Relaxed crystal structures

Ba3RhNb4O15 (P4/mbm), relaxed in r2SCAN:
{"group": "P4/mbm", "cell": {"a": 12.628, "c": 3.945}, "sites": [["Ba", "2a", 0, 0, 0], ["Ba", "4g", 0.1688, 0.6688, 0], ["Rh", "2c", 0, 0.5, 0.5], ["Nb", "8j", 0.073, 0.2175, 0.5], ["O", "2d", 0, 0.5, 0], ["O", "4h", 0.2798, 0.7798, 0.5], ["O", "8i", 0.0834, 0.2046, 0], ["O", "8j", 0.0056, 0.6561, 0.5], ["O", "8j", 0.0643, 0.8572, 0.5]]}

Ba3RuNb4O15 (P4/mbm), relaxed in r2SCAN:
{"group": "P4/mbm", "cell": {"a": 12.667, "c": 3.927}, "sites": [["Ba", "2a", 0, 0, 0], ["Ba", "4g", 0.1707, 0.6707, 0], ["Ru", "2c", 0, 0.5, 0.5], ["Nb", "8j", 0.0728, 0.2174, 0.5], ["O", "2d", 0, 0.5, 0], ["O", "4h", 0.2794, 0.7794, 0.5], ["O", "8i", 0.084, 0.2045, 0], ["O", "8j", 0.0045, 0.6563, 0.5], ["O", "8j", 0.0639, 0.8572, 0.5]]}

Ba6RuNb9O30 (Cmm2), relaxed in r2SCAN:
{"group": "Cmm2", "cell": {"a": 17.772, "b": 17.939, "c": 4.006}, "sites": [["Ba", "4c", 0.25, 0.25, -0.0008], ["Ba", "4d", 0.158, 0, -0.0022], ["Ba", "4e", 0, 0.3271, 0.005], ["Ru", "2a", 0, 0, 0.4896], ["Nb", "2b", 0, 0.5, 0.5268], ["Nb", "8f", 0.1041, 0.1791, 0.5067], ["Nb", "8f", 0.318, 0.1051, 0.5164], ["O", "2a", 0, 0, 0.9907], ["O", "2b", 0, 0.5, 0.9849], ["O", "4d", 0.2788, 0, 0.4829], ["O", "4e", 0, 0.2229, 0.4893], ["O", "8f", 0.1068, 0.1886, 0.9877], ["O", "8f", 0.313, 0.106, 0.9833], ["O", "8f", 0.079, 0.079, 0.4915], ["O", "8f", 0.0754, 0.4202, 0.4782], ["O", "8f", 0.2132, 0.1474, 0.4849], ["O", "8f", 0.1459, 0.2898, 0.4868]]}

Ba2NbMoO6 (Pm-3m), relaxed in r2SCAN:
{"group": "Pm-3m", "cell": {"a": 8.173}, "sites": [["Ba", "8g", 0.2547, 0.2547, 0.2547], ["Nb", "1a", 0, 0, 0], ["Nb", "3d", 0.5, 0, 0], ["Mo", "3c", 0, 0.5, 0.5], ["Mo", "1b", 0.5, 0.5, 0.5], ["O", "6e", 0.2479, 0, 0], ["O", "6f", 0.2507, 0.5, 0.5], ["O", "12h", 0.2449, 0.5, 0]]}

Ba3Nb2Mo2O12 (C2/c), relaxed in r2SCAN:
{"group": "C2/c", "cell": {"a": 11.379, "b": 11.384, "c": 9.877, "beta": 125.23}, "sites": [["Ba", "4e", 0, 0.627, 0.25], ["Ba", "8f", 0.2506, 0.3743, 0.2479], ["Mo", "8f", 0.1191, 0.1198, -0.0029], ["Nb", "8f", 0.6299, 0.1278, 0.0028], ["O", "4a", 0, 0, 0], ["O", "4b", 0, 0.5, 0], ["O", "4c", 0.25, 0.25, 0], ["O", "4d", 0.25, 0.25, 0.5], ["O", "8f", 0.746, 0.0004, -0.0035], ["O", "8f", 0.9975, 0.2525, -0.0042], ["O", "4e", 0, 0.8734, 0.25], ["O", "4e", 0, 0.3799, 0.25], ["O", "8f", 0.2541, 0.1238, 0.2523]]}

Ba3Nb2Mo2O12 (Fdd2), relaxed in r2SCAN:
{"group": "Fdd2", "cell": {"a": 11.385, "b": 16.125, "c": 11.389}, "sites": [["Ba", "8a", 0, 0, 0.5], ["Ba", "16b", 0.2519, -0.0002, 0.2492], ["Mo", "16b", -0.0011, 0.1234, 0.7515], ["Nb", "16b", 0.0055, 0.1265, 0.2451], ["O", "8a", 0, 0, 0.7473], ["O", "8a", 0, 0, 0.2546], ["O", "16b", 0.2535, 0.9986, -0.0003], ["O", "16b", 0.1259, 0.1261, 0.874], ["O", "16b", 0.8732, 0.1269, 0.1268], ["O", "16b", 0.8738, 0.125, 0.8763], ["O", "16b", 0.1262, 0.1251, 0.6238]]}

Ba13Nb6Mo10O48 (C2), relaxed in PBEsol:
{"group": "C2", "cell": {"a": 11.313, "b": 11.326, "c": 16.931, "beta": 109.46}, "sites": [["Ba", "2a", 0, 0.5, 0], ["Ba", "4c", 0.2481, 0.251, 0.0001], ["Ba", "4c", 0.1247, 0.0028, 0.2464], ["Ba", "4c", 0.3741, 0.2511, 0.2492], ["Ba", "4c", 0.876, 0.253, 0.2493], ["Ba", "4c", 0.2514, 0.0023, 0.5003], ["Ba", "2b", 0, 0.2534, 0.5], ["Ba", "2b", 0, 0.7512, 0.5], ["Nb", "4c", 0.0637, 0.7508, 0.1259], ["Nb", "4c", 0.8123, 0.0015, 0.122], ["Nb", "4c", 0.9321, 0.0022, 0.3722], ["Mo", "4c", 0.3153, 0.0014, 0.1275], ["Mo", "4c", 0.0629, 0.2522, 0.1248], ["Mo", "4c", 0.1868, 0.7498, 0.3752], ["Mo", "4c", 0.4404, 0.0022, 0.3731], ["Mo", "4c", 0.1855, 0.255, 0.3725], ["O", "2a", 0, 0.7467, 0], ["O", "2a", 0, 0.2537, 0], ["O", "4c", 0.2545, 0.0015, 1.0028], ["O", "4c", 0.9372, 0.8746, 0.1264], ["O", "4c", 0.6891, 0.1282, 0.1225], ["O", "4c", 0.1909, 0.1275, 0.1275], ["O", "4c", 0.9372, 0.3761, 0.1247], ["O", "4c", 0.1916, 0.8742, 0.1281], ["O", "4c", 0.4364, 0.1284, 0.1244], ["O", "4c", 0.9365, 0.1282, 0.1257], ["O", "4c", 0.1891, 0.3753, 0.1221], ["O", "4c", 0.1258, 0.7545, 0.2515], ["O", "4c", 0.8787, 0.0018, 0.2483], ["O", "4c", 0.3757, 0.0021, 0.2505], ["O", "4c", 0.1249, 0.251, 0.249], ["O", "4c", 0.0618, 0.8775, 0.3748], ["O", "4c", 0.8144, 0.1283, 0.376], ["O", "4c", 0.3118, 0.1283, 0.3742], ["O", "4c", 0.0635, 0.3761, 0.3752], ["O", "4c", 0.312, 0.8757, 0.3754], ["O", "4c", 0.5645, 0.1292, 0.3764], ["O", "4c", 0.061, 0.1268, 0.374], ["O", "4c", 0.3145, 0.3765, 0.3754], ["O", "2b", 0, 0.0024, 0.5], ["O", "2b", 0, 0.5023, 0.5], ["O", "4c", 0.2493, 0.2523, 0.4987]]}

Ba9Nb5Mo7O36 (C2), relaxed in PBEsol:
{"group": "C2", "cell": {"a": 11.288, "b": 11.297, "c": 13.207, "beta": 115.23}, "sites": [["Ba", "2a", 0, 0.5, 0], ["Ba", "4c", 0.2485, 0.251, -0.0001], ["Ba", "4c", 0.1684, 0.0025, 0.3343], ["Ba", "4c", 0.417, 0.2512, 0.334], ["Ba", "4c", 0.918, 0.2528, 0.334], ["Nb", "4c", 0.0849, 0.751, 0.1686], ["Nb", "4c", 0.8336, 0.0014, 0.1646], ["Nb", "2b", 0, 0.0023, 0.5], ["Mo", "4c", 0.3358, 0.0014, 0.17], ["Mo", "4c", 0.0837, 0.2515, 0.1664], ["Mo", "2b", 0, 0.5023, 0.5], ["Mo", "4c", 0.2485, 0.2528, 0.497], ["O", "2a", 0, 0.7467, 0], ["O", "2a", 0, 0.2531, 0], ["O", "4c", 0.2547, 0.0015, 0.0037], ["O", "4c", 0.9584, 0.8745, 0.1688], ["O", "4c", 0.7095, 0.1281, 0.1638], ["O", "4c", 0.2115, 0.1272, 0.1697], ["O", "4c", 0.9576, 0.3758, 0.1662], ["O", "4c", 0.2127, 0.8746, 0.1707], ["O", "4c", 0.4567, 0.1281, 0.166], ["O", "4c", 0.9577, 0.1281, 0.1678], ["O", "4c", 0.2092, 0.3749, 0.1629], ["O", "4c", 0.1682, 0.7551, 0.3361], ["O", "4c", 0.9205, 0.0017, 0.3318], ["O", "4c", 0.416, 0.002, 0.3342], ["O", "4c", 0.1664, 0.2505, 0.3318], ["O", "4c", 0.1228, 0.8756, 0.4987], ["O", "4c", 0.122, 0.1292, 0.4971], ["O", "4c", 0.1253, 0.3752, 0.5004], ["O", "4c", 0.1266, 0.6297, 0.503]]}

Ba3Nb2Mo2O12 (Ama2), relaxed in PBEsol:
{"group": "Ama2", "cell": {"a": 15.942, "b": 11.313, "c": 11.316}, "sites": [["Ba", "4a", 0, 0, 0.0034], ["Ba", "8c", 0, 0.2476, 0.2523], ["Ba", "4b", 0.25, -0.0017, 0.5], ["Ba", "4b", 0.25, 0.2468, 0.2506], ["Ba", "4b", 0.25, 0.7514, 0.2518], ["Nb", "8c", 0.125, -0.0007, 0.7517], ["Nb", "8c", 0.1236, 0.749, 0.0017], ["Mo", "8c", 0.1269, 0.2489, 0.0017], ["Mo", "8c", 0.125, -0.0007, 0.2517], ["O", "4a", 0, 0, 0.7553], ["O", "4a", 0, 0, 0.2501], ["O", "8c", 0.0017, 0.2472, 0.0019], ["O", "8c", 0.1228, 0.8725, 0.8748], ["O", "8c", 0.127, 0.626, 0.1286], ["O", "8c", 0.1244, 0.1254, 0.1271], ["O", "8c", 0.1271, 0.8729, 0.3763], ["O", "8c", 0.1231, 0.126, 0.8746], ["O", "8c", 0.1273, 0.3724, 0.1288], ["O", "8c", 0.1226, 0.8724, 0.1282], ["O", "8c", 0.1263, 0.126, 0.3752], ["O", "4b", 0.25, 0, 0.7481], ["O", "4b", 0.25, 0.7449, 0.0018], ["O", "4b", 0.25, 0.2497, 0.0011], ["O", "4b", 0.25, -0.0009, 0.2533]]}

Ba3Nb2Mo2O12 (R-3m), relaxed in PBEsol:
{"group": "R-3m", "cell": {"a": 11.302, "c": 13.837}, "sites": [["Ba", "18h", 0.168, 0.832, 0.0836], ["Nb", "3a", 0, 0, 0], ["Nb", "9d", 0.5, 0, 0.5], ["Mo", "9e", 0.5, 0, 0], ["Mo", "3b", 0, 0, 0.5], ["O", "18h", 0.9155, 0.0845, 0.0804], ["O", "18h", 0.0848, 0.9152, 0.4172], ["O", "36i", 0.0008, 0.2536, 0.2502]]}

Ba3Nb2Mo2O12 (I-42d), relaxed in PBEsol:
{"group": "I-42d", "cell": {"a": 11.298, "c": 15.985}, "sites": [["Ba", "8c", 0, 0, 0.1251], ["Ba", "8c", 0, 0, 0.3746], ["Ba", "8d", 0.2498, 0.25, 0.125], ["Mo", "16e", 0.2462, 0.0005, -0.0023], ["Nb", "16e", 0.2527, -0.0002, 0.5017], ["O", "8d", 0.0009, 0.25, 0.125], ["O", "8d", 0.495, 0.25, 0.125], ["O", "16e", 0.249, 0.0034, 0.124], ["O", "16e", 0.1229, 0.1234, 0.0008], ["O", "16e", 0.1234, 0.123, 0.5023], ["O", "16e", 0.3756, 0.8777, -0.0025], ["O", "16e", 0.3752, 0.1227, 0.0009]]}

Ba3Nb2Mo2O12 (I41/amd), relaxed in r2SCAN:
{"group": "I4_1/amd", "origin": 1, "cell": {"a": 11.358, "c": 16.174}, "sites": [["Ba", "8e", 0, 0, 0.1291], ["Ba", "16f", 0.2534, 0.25, 0.125], ["Mo", "16h", 0, 0.2495, 0.9996], ["Nb", "16h", 0, 0.2472, 0.5008], ["O", "8c", 0, 0.25, 0.125], ["O", "8d", 0, 0.25, 0.625], ["O", "16h", 0, 0.2462, 0.8731], ["O", "16g", 0.1245, 0.1245, 0], ["O", "16g", 0.3705, 0.3705, 0], ["O", "32i", 0.3729, 0.1271, -0.0012]]}

Ba6Nb3Mo4O21 (R-3), relaxed in r2SCAN:
{"group": "R-3", "cell": {"a": 15.148, "c": 14.035}, "sites": [["Ba", "18f", 0.7629, 0.8093, 0.1665], ["Ba", "18f", 0.7676, 0.8146, 0.6622], ["Nb", "18f", 0.7658, 0.8103, 0.9157], ["Mo", "6c", 0, 0, 0.2521], ["Mo", "18f", 0.2356, 0.1865, 0.5841], ["O", "18f", 0.8771, 0.9015, 0.833], ["O", "18f", 0.1218, 0.0968, 0.6691], ["O", "18f", 0.8549, 0.7816, 0.0004], ["O", "18f", 0.148, 0.2171, 0.501], ["O", "9d", 0.5, 0, 0.5], ["O", "9e", 0.5, 0, 0], ["O", "18f", 0.6443, 0.7148, -0.0017], ["O", "18f", 0.7397, 0.6925, 0.8343]]}
